Relaxed crystal structures

GaSi2As (R3m), relaxed in r2SCAN:
{"group": "R3m", "cell": {"a": 3.924, "c": 77}, "sites": [["Si", "3a", 0, 0, 0], ["Si", "3a", 0, 0, 0.3431], ["Si", "3a", 0, 0, 0.3737], ["Si", "3a", 0, 0, 0.7169], ["Si", "3a", 0, 0, 0.7476], ["Si", "3a", 0, 0, 0.0907], ["Si", "3a", 0, 0, 0.1213], ["Si", "3a", 0, 0, 0.4644], ["Ga", "3a", 0, 0, 0.4958], ["As", "3a", 0, 0, 0.8407], ["Ga", "3a", 0, 0, 0.8721], ["As", "3a", 0, 0, 0.2168], ["Ga", "3a", 0, 0, 0.2482], ["As", "3a", 0, 0, 0.593], ["Ga", "3a", 0, 0, 0.6244], ["As", "3a", 0, 0, 0.9691]]}

Ga2GeSi5As2 (R-3m), relaxed in PBEsol:
{"group": "R-3m", "cell": {"a": 3.923, "c": 96.245}, "sites": [["Ge", "6c", 0, 0, 0.3377], ["As", "6c", 0, 0, 0.363], ["Ga", "6c", 0, 0, 0.0389], ["As", "6c", 0, 0, 0.0639], ["Ga", "6c", 0, 0, 0.7399], ["Si", "6c", 0, 0, 0.7649], ["Si", "6c", 0, 0, 0.4393], ["Si", "6c", 0, 0, 0.4638], ["Si", "6c", 0, 0, 0.1383], ["Si", "6c", 0, 0, 0.1628]]}

Al2Si5As2 (P3m1), relaxed in r2SCAN:
{"group": "P3m1", "cell": {"a": 3.918, "c": 28.891}, "sites": [["Si", "1a", 0, 0, 0], ["Si", "1b", "1/3", "2/3", 0.0257], ["Si", "1b", "1/3", "2/3", 0.1074], ["Si", "1c", "2/3", "1/3", 0.1337], ["Si", "1c", "2/3", "1/3", 0.2153], ["Si", "1a", 0, 0, 0.2416], ["Si", "1a", 0, 0, 0.3232], ["Si", "1b", "1/3", "2/3", 0.3495], ["Si", "1b", "1/3", "2/3", 0.4311], ["Si", "1c", "2/3", "1/3", 0.4575], ["Al", "1c", "2/3", "1/3", 0.5427], ["As", "1a", 0, 0, 0.574], ["Al", "1a", 0, 0, 0.6576], ["As", "1b", "1/3", "2/3", 0.6886], ["Al", "1b", "1/3", "2/3", 0.7723], ["As", "1c", "2/3", "1/3", 0.8033], ["Al", "1c", "2/3", "1/3", 0.887], ["As", "1a", 0, 0, 0.9176]]}

Al2Si7As2 (R3m), relaxed in r2SCAN:
{"group": "R3m", "cell": {"a": 3.905, "c": 105.471}, "sites": [["Si", "3a", 0, 0, 0], ["Si", "3a", 0, 0, 0.3403], ["Si", "3a", 0, 0, 0.3627], ["Si", "3a", 0, 0, 0.7032], ["Si", "3a", 0, 0, 0.7256], ["Si", "3a", 0, 0, 0.0661], ["Si", "3a", 0, 0, 0.0885], ["Si", "3a", 0, 0, 0.4291], ["Si", "3a", 0, 0, 0.4514], ["Si", "3a", 0, 0, 0.792], ["Si", "3a", 0, 0, 0.8144], ["Si", "3a", 0, 0, 0.1549], ["Si", "3a", 0, 0, 0.1773], ["Si", "3a", 0, 0, 0.5179], ["Al", "3a", 0, 0, 0.5413], ["As", "3a", 0, 0, 0.8832], ["Al", "3a", 0, 0, 0.9061], ["As", "3a", 0, 0, 0.248], ["Al", "3a", 0, 0, 0.2709], ["As", "3a", 0, 0, 0.6128], ["Al", "3a", 0, 0, 0.6357], ["As", "3a", 0, 0, 0.9775]]}

AlSi6As (P3m1), relaxed in r2SCAN:
{"group": "P3m1", "cell": {"a": 3.886, "c": 38.182}, "sites": [["Si", "1a", 0, 0, 0], ["Si", "1b", "1/3", "2/3", 0.0196], ["Si", "1b", "1/3", "2/3", 0.0814], ["Si", "1c", "2/3", "1/3", 0.1014], ["Si", "1c", "2/3", "1/3", 0.1631], ["Si", "1a", 0, 0, 0.1833], ["Si", "1a", 0, 0, 0.245], ["Si", "1b", "1/3", "2/3", 0.2652], ["Si", "1b", "1/3", "2/3", 0.3269], ["Si", "1c", "2/3", "1/3", 0.3471], ["Si", "1c", "2/3", "1/3", 0.4088], ["Si", "1a", 0, 0, 0.429], ["Si", "1a", 0, 0, 0.4908], ["Si", "1b", "1/3", "2/3", 0.511], ["Si", "1b", "1/3", "2/3", 0.5728], ["Si", "1c", "2/3", "1/3", 0.5931], ["Si", "1c", "2/3", "1/3", 0.6548], ["Si", "1a", 0, 0, 0.6753], ["Al", "1a", 0, 0, 0.7397], ["As", "1b", "1/3", "2/3", 0.7639], ["Al", "1b", "1/3", "2/3", 0.827], ["As", "1c", "2/3", "1/3", 0.8511], ["Al", "1c", "2/3", "1/3", 0.9141], ["As", "1a", 0, 0, 0.9379]]}
